Relaxed structures from a DFT study of a free-standing 1.27 nm diameter [2-1-10] nanowire of Co (P63/mmc); 30 atoms per repeat

They can include metastable forms, forms that only their symmetry keeps from distorting, and reference structures, such as a clean host or a free molecule. Many lattices were held, and may come from another functional.

A wire (30 Co atoms, net moment 50 μB), relaxed in PBEsol:
30
Lattice="2.454 0 0 0 23.2 0 0 -11.6 20.0918" pbc="T F F"
Co 1.227 6.493 5.143
Co 1.227 2.301 5.211
Co 0 4.398 5.154
Co 0 8.573 5.223
Co 1.227 0.912 7.119
Co 0 2.995 7.087
Co 1.227 5.105 7.067
Co 0 7.221 7.076
Co 1.227 9.347 7.11
Co 0 0.232 9.068
Co 1.227 2.264 9.073
Co 0 4.402 9.073
Co 1.227 6.504 9.073
Co 0 8.618 9.059
Co 1.227 10.697 9.07
Co 1.227 0.903 11.022
Co 0 2.982 11.033
Co 1.227 5.096 11.019
Co 0 7.198 11.019
Co 1.227 9.336 11.018
Co 0 11.368 11.024
Co 1.227 2.253 12.982
Co 0 4.379 13.016
Co 1.227 6.495 13.025
Co 0 8.605 13.005
Co 1.227 10.688 12.973
Co 0 3.027 14.869
Co 1.227 5.107 14.949
Co 0 7.202 14.938
Co 1.227 9.299 14.881
